Relaxed structures from a DFT study of Si3Ge (P-4m2) with Sn on 2.08% of the Si sites (7.5×10²⁰ cm⁻³); ordered alloy, periodic array of neutral dopants, site beside 2 Si and 2 Ge, at the undoped r2SCAN lattice

They can include metastable forms, forms that only their symmetry keeps from distorting, and reference structures, such as a clean host or a free molecule. Many lattices were held, and may come from another functional.

A doped cell (16 Ge, 47 Si and 1 Sn atoms), relaxed in r2SCAN on the undoped crystal's lattice:
64
Lattice="0 0 -10.9852 7.7711 7.7711 5.4926 7.7711 -7.7711 -5.4926" pbc="T T T"
Si 5.836 -3.89 -12.381
Si 9.714 -3.747 -12.286
Ge 3.887 -3.884 -10.985
Ge 7.752 -3.864 -10.946
Ge 11.675 -3.864 -10.946
Si 7.774 -5.828 -9.577
Si 3.881 -1.935 -9.59
Si 7.756 -1.925 -9.56
Si 11.672 -1.925 -9.56
Si 7.79 1.943 -9.581
Si 11.637 1.943 -9.581
Si 5.809 -1.923 -8.239
Si 9.714 -1.939 -8.235
Sn 1.943 1.943 -8.239
Si 5.864 1.943 -8.24
Si 9.714 1.943 -8.237
Si 13.563 1.943 -8.24
Si 5.81 -3.87 -6.918
Si 9.714 -3.889 -6.901
Si 5.82 0.004 -6.888
Si 9.714 0.001 -6.891
Si 13.607 0.004 -6.888
Si 5.82 3.881 -6.888
Si 9.714 3.885 -6.891
Si 1.943 -0.138 -6.793
Ge 7.75 -3.867 -5.532
Ge 3.904 -0.021 -5.454
Ge 7.77 -0.002 -5.493
Ge 11.658 -0.002 -5.493
Ge 7.77 3.887 -5.493
Si 7.633 -5.828 -4.192
Si 3.901 -1.961 -4.068
Si 7.775 -1.951 -4.097
Si 11.652 -1.951 -4.097
Si 3.882 1.943 -4.084
Si 7.772 1.943 -4.094
Si 11.656 1.943 -4.094
Si 7.775 5.836 -4.097
Si 5.832 1.943 -2.751
Si 13.596 1.943 -2.751
Si 5.848 -1.962 -2.746
Si 9.714 -1.907 -2.746
Si 1.943 1.943 -2.746
Si 9.714 1.943 -2.748
Si 5.848 5.848 -2.746
Si 9.714 5.792 -2.746
Si 1.943 0.003 -1.408
Si 5.846 -0.015 -1.425
Si 9.714 0.019 -1.404
Si 13.581 -0.015 -1.425
Si 5.846 3.901 -1.425
Si 9.714 3.866 -1.404
Ge 3.907 -0.019 -0.039
Ge 7.772 0.001 0
Ge 11.655 0.001 0
Ge 15.521 -0.019 -0.039
Ge 3.907 3.904 -0.039
Ge 7.772 3.884 0
Ge 11.655 3.884 0
Ge 7.752 7.75 0.039
Si 4.024 1.943 1.301
Si 7.756 5.81 1.425
Si 5.809 5.809 2.746
Si 9.714 5.825 2.751

A doped cell (16 Ge, 47 Si and 1 Sn atoms), relaxed in r2SCAN on the undoped crystal's lattice:
64
Lattice="0 0 -10.9852 7.7711 7.7711 5.4926 7.7711 -7.7711 -5.4926" pbc="T T T"
Sn 7.772 -5.826 -15.081
Si 5.806 -3.868 -12.352
Si 9.739 -3.868 -12.352
Ge 7.772 -7.762 -10.983
Ge 3.867 -3.866 -10.964
Ge 7.773 -3.887 -10.985
Si 7.772 -5.824 -9.585
Si 3.868 -1.92 -9.583
Si 7.772 -1.939 -9.589
Si 11.677 -1.92 -9.583
Si 3.926 1.945 -9.586
Si 7.772 1.946 -9.586
Si 11.618 1.945 -9.586
Si 5.815 -1.923 -8.263
Si 9.73 -1.923 -8.263
Si 5.832 -5.826 -8.249
Si 9.713 -5.826 -8.249
Si 1.939 -1.931 -8.234
Si 13.605 -1.931 -8.234
Si 5.849 1.945 -8.241
Si 9.695 1.945 -8.241
Si 2.084 1.945 -8.142
Si 13.46 1.946 -8.142
Si 5.811 -3.863 -6.936
Si 9.733 -3.863 -6.936
Si 1.967 -0.012 -6.86
Si 5.832 0.003 -6.896
Si 9.713 0.003 -6.896
Si 13.578 -0.012 -6.86
Si 5.832 3.887 -6.896
Si 9.713 3.887 -6.897
Ge 7.772 -3.749 -5.599
Ge 3.895 -3.888 -5.502
Ge 11.649 -3.888 -5.503
Ge 3.906 -0.013 -5.472
Ge 7.772 0.02 -5.49
Ge 11.639 -0.013 -5.471
Ge 3.906 3.905 -5.471
Ge 7.773 3.868 -5.492
Si 3.906 -1.96 -4.092
Si 11.639 -1.961 -4.092
Si 7.772 -1.911 -4.092
Si 3.891 1.945 -4.089
Si 7.772 1.945 -4.087
Si 11.653 1.945 -4.089
Si 7.772 5.799 -4.093
Si 1.959 -1.958 -2.771
Si 5.833 -1.949 -2.741
Si 9.711 -1.95 -2.741
Si 5.83 1.945 -2.744
Si 9.715 1.945 -2.744
Si 1.962 -0.018 -1.443
Si 5.828 0 -1.404
Si 9.716 0 -1.404
Si 13.583 -0.018 -1.444
Si 5.829 3.89 -1.404
Si 9.716 3.89 -1.404
Ge 3.878 0.007 -0.009
Ge 7.772 0.004 -0.004
Ge 11.667 0.007 -0.009
Ge 7.772 3.888 -0.004
Si 7.772 5.83 1.396
Si 5.815 5.813 2.722
Ge 7.772 7.637 5.386
